Crystal record: AgAu4In (C2)

This crystal was built from Ag5In (R32; itself a constructed crystal) by replacing 80% of the Ag by Au in an ordered pattern.

Structure relaxed by r2SCAN in the program VASP. Relaxed separately: PBEsol (VASP) and the machine-learned potential SevenNet-l3i5.

Computing times, on virtual CPUs of a shared Intel Xeon server
Method | k-points | One run
r2SCAN (VASP) | 8×8×8 | not given
r2SCAN (GPAW) | 8×8×8 | 3.4 min on 8 CPUs
PBEsol (VASP) | 8×8×8 | not given
SevenNet-l3i5 | n/a | under 1 s on 1 CPU
One run is the wall time to compute the 6-atom cell from scratch, at fixed geometry with those k-points, plus any analysis of its bands, orbitals and charges, which differs between methods.

The density of states is a broadened average over interpolated bands, and can be 20% or more from the value at the Fermi level itself.

The crystal is monoclinic (C2). Its primitive cell in POSCAR format:
AgAu4In
1.0
2.4518 1.5636 4.7937
-2.6171 1.511 4.8979
-0.1282 -2.9052 4.7937
Au Ag In
4 1 1
Direct
0.1581 0.1682 0.1771
0.8229 0.8318 0.8419
0.343 0.6693 0.9904
0.0096 0.3307 0.657
0.6788 0 0.3212
0.4877 0.5 0.5123

Formation energy (eV/atom): r2SCAN gives −0.118, PBEsol gives −0.112, SevenNet-l3i5 gives −0.106
Volume per atom (Å³): r2SCAN gives 18.11, PBEsol gives 17.52, SevenNet-l3i5 gives 18.76
Bulk modulus (GPa): SevenNet-l3i5 gives 103
Density of states within 0.4 eV of E_F (states/eV per atom): r2SCAN gives 0.29, PBEsol gives 0.31

It has no band gap in r2SCAN.

At 0 K, SevenNet-l3i5 finds no imaginary vibration in a supercell of 48 atoms. Its r2SCAN energy of mixing from Ag5In and Au5In in the R32 structure is −37 meV/atom.